Relaxed structures: P63/mmc ZrNi3(0001) on I4/mmm MoSi2(001)

5 cells of ZrNi3(0001) on 12 of MoSi2(001), with [1-100] along [110]; the film is strained by +3.4% and −0.5% in the plane and −1.2% along its normal. The learned potential PET-MAD placed the film on the substrate, for up to three pairs of terminations. DFT then relaxed up to 6 Å on each side of the interface, with the rest of the substrate held and the rest of the film rigid, and the same atoms of each slab alone.

The interface (36 Mo, 90 Ni, 72 Si and 30 Zr atoms), relaxed in r2SCAN+rVV10:
228
Lattice="6.3958 6.3958 0 -12.7916 6.3958 0 0 0 35.84" pbc="T T F"
Si -1.597 1.596 6.703
Si -7.992 4.794 6.703
Si -4.794 4.794 6.703
Si -1.597 4.794 6.703
Si 1.601 4.794 6.703
Si -11.19 7.992 6.703
Si -7.992 7.992 6.703
Si -4.794 7.992 6.703
Si -1.597 7.992 6.703
Si 1.601 7.992 6.703
Si -7.992 11.19 6.703
Si -4.794 11.19 6.703
Mo -3.198 3.196 7.943
Mo 0 3.196 7.943
Mo 3.198 3.196 7.943
Mo -9.594 6.394 7.943
Mo -6.396 6.394 7.943
Mo -3.198 6.394 7.943
Mo 0 6.394 7.943
Mo 3.198 6.394 7.943
Mo 6.396 6.394 7.943
Mo -6.396 9.592 7.943
Mo -3.198 9.592 7.943
Mo 0 9.592 7.943
Si -1.599 1.598 9.199
Si 1.599 1.598 9.199
Si -7.994 4.795 9.199
Si -4.796 4.796 9.199
Si -1.599 4.795 9.199
Si 1.599 4.795 9.199
Si 4.797 4.796 9.199
Si -7.994 7.993 9.199
Si -4.796 7.993 9.199
Si -1.599 7.993 9.199
Si 1.599 7.993 9.199
Si -4.796 11.191 9.199
Si 0 0 10.502
Si -6.396 3.198 10.502
Si -3.198 3.198 10.502
Si 0 3.198 10.502
Si 3.198 3.198 10.502
Si -9.594 6.396 10.502
Si -6.396 6.396 10.502
Si -3.198 6.396 10.502
Si 0 6.396 10.502
Si 3.198 6.396 10.502
Si -6.396 9.594 10.502
Si -3.198 9.594 10.502
Mo -1.599 1.599 11.774
Mo 1.599 1.599 11.774
Mo -7.995 4.797 11.774
Mo -4.797 4.797 11.774
Mo -1.599 4.797 11.774
Mo 1.599 4.797 11.774
Mo 4.797 4.797 11.774
Mo -7.995 7.995 11.774
Mo -4.797 7.995 11.774
Mo -1.599 7.995 11.774
Mo 1.599 7.995 11.774
Mo -4.797 11.193 11.774
Si -3.203 3.192 13.06
Si 0.001 3.196 13.062
Si -9.581 6.404 13.081
Si -6.4 6.4 13.079
Si -3.199 6.397 13.062
Si -0.005 6.391 13.075
Si 3.2 6.39 13.08
Si -9.587 9.595 13.081
Si -6.387 9.606 13.08
Si -3.196 9.601 13.081
Si -0.006 9.596 13.08
Si -6.392 12.788 13.079
Si -1.599 4.796 14.347
Si -1.61 1.575 14.362
Si 1.606 1.607 14.366
Si -7.993 4.803 14.414
Si -4.821 4.786 14.361
Si 1.609 4.795 14.403
Si -7.968 8.016 14.398
Si -4.787 8.001 14.365
Si -1.601 8.004 14.403
Si 1.574 7.969 14.392
Si -7.988 11.194 14.414
Si -4.775 11.219 14.399
Mo -3.239 3.158 15.603
Mo -0.02 3.223 15.63
Mo -3.172 6.375 15.63
Mo -0.014 0.012 15.665
Mo 3.209 3.207 15.671
Mo -9.569 6.446 15.693
Mo -6.383 6.381 15.664
Mo -0.008 6.387 15.7
Mo 3.199 6.389 15.737
Mo -6.344 9.616 15.692
Mo -3.187 9.604 15.672
Mo -0.008 9.595 15.737
Si 1.492 1.639 16.817
Si -1.557 1.709 16.832
Si -1.758 4.636 16.826
Si -4.688 4.841 16.83
Si -4.756 7.886 16.816
Si 1.545 4.749 16.931
Si -1.647 7.939 16.93
Si 1.577 7.973 16.891
Si -7.854 8.07 16.901
Si -4.721 11.333 16.902
Si -8.066 4.867 16.957
Si -7.922 11.116 16.956
Ni 3.231 4.323 18.391
Ni -2.064 9.623 18.393
Ni 1.72 6.348 18.528
Ni -7.622 6.515 18.464
Ni -0.045 8.106 18.527
Ni -6.274 11.557 18.467
Ni -1.501 3.082 18.638
Ni -3.305 4.885 18.631
Ni -9.782 5.344 18.648
Ni -7.442 9.399 18.649
Ni 0.251 1.302 18.656
Ni -3.96 2.424 18.738
Ni 0.918 3.562 18.723
Ni -5.085 6.639 18.653
Ni -2.824 7.307 18.726
Zr -6.093 4.262 18.938
Zr 4.273 6.689 18.937
Zr -9.775 8.082 18.927
Zr -4.702 9.407 18.927
Zr -0.733 5.652 18.95
Ni -0.976 1.613 20.841
Ni 1.359 2.232 20.847
Zr 2.152 4.733 20.845
Ni -7.579 4.777 20.843
Ni 4.787 5.202 20.843
Ni -4.773 5.411 20.839
Zr -11.843 6.048 20.768
Ni -9.232 6.497 20.84
Zr -6.733 7.335 20.767
Ni 2.671 7.339 20.839
Ni -4.155 7.746 20.847
Zr -1.653 8.539 20.845
Ni 0.955 9.055 20.838
Ni -6.285 9.945 20.84
Zr -2.926 3.46 20.906
Ni -0.371 3.961 20.871
Ni -2.426 6.015 20.87
Ni 0.355 6.741 20.879
Ni -8.653 9.303 20.852
Ni -3.478 10.526 20.851
Ni 0.421 1.189 22.926
Ni 1.036 3.582 22.943
Ni 3.773 4.242 22.945
Ni -10.295 5.529 22.92
Ni -7.897 6.165 22.929
Ni 1.701 6.313 22.948
Ni -5.196 6.807 22.926
Ni -2.803 7.421 22.942
Ni -0.072 8.086 22.948
Ni -7.252 8.881 22.92
Ni -2.143 10.159 22.945
Ni -6.616 11.278 22.929
Ni -4.091 2.293 22.958
Ni -1.331 2.95 22.962
Zr -5.956 4.277 22.952
Ni -3.435 5.054 22.961
Zr -0.831 5.555 22.98
Zr 4.288 6.825 22.953
Zr -9.786 8.11 22.958
Zr -4.671 9.391 22.958
Ni -0.95 1.596 25.044
Ni 1.407 2.216 25.045
Ni -0.33 3.954 25.045
Ni -7.548 4.774 25.045
Ni 4.787 5.233 25.045
Ni -4.788 5.433 25.044
Ni -2.431 6.053 25.045
Ni -9.284 6.512 25.045
Ni 0.329 6.712 25.044
Ni 2.686 7.332 25.045
Ni -4.168 7.791 25.045
Ni 0.949 9.07 25.045
Ni -8.625 9.271 25.044
Ni -6.269 9.891 25.045
Ni -3.508 10.55 25.044
Zr -2.927 3.456 25.058
Zr 2.19 4.735 25.058
Zr -11.881 6.014 25.058
Zr -6.764 7.293 25.058
Zr -1.648 8.572 25.058
Zr -5.941 4.279 27.134
Zr -0.825 5.559 27.134
Zr 4.292 6.838 27.134
Zr -9.779 8.117 27.134
Zr -4.662 9.396 27.134
Ni 0.421 1.202 27.155
Ni -4.074 2.309 27.16
Ni -1.344 2.967 27.156
Ni 1.043 3.589 27.16
Ni 3.772 4.246 27.156
Ni -3.417 5.04 27.155
Ni -10.298 5.525 27.156
Ni -7.912 6.147 27.16
Ni 1.7 6.319 27.155
Ni -5.182 6.804 27.156
Ni -2.795 7.426 27.16
Ni -0.065 8.083 27.156
Ni -7.254 8.877 27.155
Ni -2.138 10.156 27.155
Ni -6.632 11.264 27.16
Ni -1.013 1.531 29.196
Ni 1.52 2.179 29.193
Ni -5.484 2.788 29.194
Zr -2.926 3.456 29.198
Ni -0.367 4.068 29.194
Ni -7.434 4.737 29.193
Zr 2.19 4.735 29.198
Ni 4.75 5.347 29.194
Ni -4.85 5.369 29.196
Zr -11.881 6.014 29.198
Ni -2.318 6.017 29.193
Ni -9.321 6.626 29.194
Ni 0.266 6.648 29.196
Zr -6.764 7.294 29.198
Ni 2.799 7.296 29.193
Ni -4.204 7.905 29.194
Zr -1.647 8.573 29.198
Ni -8.688 9.206 29.196
Ni -6.155 9.854 29.193
Ni -3.571 10.485 29.196

The strained slab of P63/mmc ZrNi3(0001) alone (90 Ni and 30 Zr atoms), relaxed in r2SCAN+rVV10:
120
Lattice="6.3958 6.3958 0 -12.7916 6.3958 0 0 0 24" pbc="T T F"
Ni 0.492 1.079 6.817
Ni -3.981 2.396 6.811
Ni -1.459 3.03 6.815
Ni 1.135 3.675 6.811
Zr -5.913 4.299 6.793
Ni 3.657 4.309 6.815
Ni -3.346 4.917 6.817
Ni -10.414 5.588 6.815
Zr -0.796 5.578 6.793
Ni -7.819 6.233 6.811
Ni 1.771 6.196 6.817
Ni -5.297 6.868 6.815
Zr 4.32 6.857 6.793
Ni -2.702 7.512 6.811
Zr -9.751 8.136 6.793
Ni -0.18 8.147 6.815
Ni -7.183 8.754 6.817
Zr -4.634 9.416 6.793
Ni -2.067 10.033 6.817
Ni -6.54 11.35 6.811
Ni -0.936 1.602 8.833
Ni 1.453 2.22 8.839
Ni -0.318 3.991 8.837
Ni -7.501 4.778 8.839
Ni 4.799 5.27 8.837
Ni -4.773 5.44 8.833
Ni -2.384 6.058 8.839
Ni -9.272 6.549 8.837
Ni 0.343 6.719 8.833
Ni 2.732 7.337 8.839
Ni -4.156 7.828 8.837
Ni 0.961 9.107 8.837
Ni -8.611 9.277 8.833
Ni -6.222 9.895 8.839
Ni -3.494 10.556 8.833
Zr -2.909 3.466 8.877
Zr 2.208 4.745 8.877
Zr -11.863 6.024 8.877
Zr -6.747 7.303 8.877
Zr -1.63 8.582 8.877
Zr -5.921 4.292 10.934
Zr -0.805 5.571 10.934
Zr 4.312 6.85 10.934
Zr -9.759 8.129 10.934
Zr -4.642 9.408 10.934
Ni 0.437 1.229 10.954
Ni -4.063 2.314 10.956
Ni -1.311 2.977 10.955
Ni 1.054 3.594 10.956
Ni 3.806 4.256 10.955
Ni -3.4 5.066 10.954
Ni -10.265 5.535 10.955
Ni -7.9 6.152 10.956
Ni 1.716 6.345 10.954
Ni -5.148 6.814 10.955
Ni -2.784 7.431 10.956
Ni -0.032 8.093 10.955
Ni -7.238 8.904 10.954
Ni -2.121 10.183 10.954
Ni -6.621 11.269 10.956
Ni -0.928 1.613 13.042
Ni 1.429 2.233 13.043
Ni -0.308 3.971 13.043
Ni -7.525 4.791 13.043
Ni 4.809 5.25 13.043
Ni -4.765 5.451 13.042
Ni -2.409 6.071 13.043
Ni -9.262 6.529 13.043
Ni 0.352 6.73 13.042
Ni 2.708 7.35 13.043
Ni -4.145 7.809 13.043
Ni 0.972 9.088 13.043
Ni -8.603 9.288 13.042
Ni -6.246 9.908 13.043
Ni -3.486 10.567 13.042
Zr -2.904 3.473 13.056
Zr 2.212 4.752 13.056
Zr -11.858 6.031 13.056
Zr -6.742 7.311 13.056
Zr -1.625 8.59 13.056
Zr -5.919 4.297 15.133
Zr -0.802 5.576 15.133
Zr 4.314 6.855 15.133
Zr -9.756 8.134 15.133
Zr -4.64 9.414 15.133
Ni 0.443 1.22 15.153
Ni -4.052 2.327 15.158
Ni -1.322 2.984 15.154
Ni 1.065 3.606 15.158
Ni 3.795 4.263 15.154
Ni -3.394 5.057 15.153
Ni -10.276 5.542 15.154
Ni -7.889 6.164 15.158
Ni 1.722 6.336 15.153
Ni -5.159 6.822 15.154
Ni -2.772 7.444 15.158
Ni -0.043 8.101 15.154
Ni -7.232 8.895 15.153
Ni -2.115 10.174 15.153
Ni -6.61 11.281 15.158
Ni -0.99 1.549 17.194
Ni 1.542 2.197 17.191
Ni -5.461 2.806 17.192
Zr -2.904 3.474 17.196
Ni -0.344 4.085 17.192
Ni -7.412 4.755 17.191
Zr 2.213 4.753 17.196
Ni -4.828 5.386 17.194
Ni 4.772 5.364 17.192
Zr -11.858 6.032 17.196
Ni -2.295 6.034 17.191
Ni -9.299 6.643 17.192
Ni 0.289 6.665 17.194
Zr -6.742 7.311 17.196
Ni 2.821 7.313 17.191
Ni -4.182 7.923 17.192
Zr -1.625 8.59 17.196
Ni -8.665 9.224 17.194
Ni -6.133 9.872 17.191
Ni -3.549 10.503 17.194
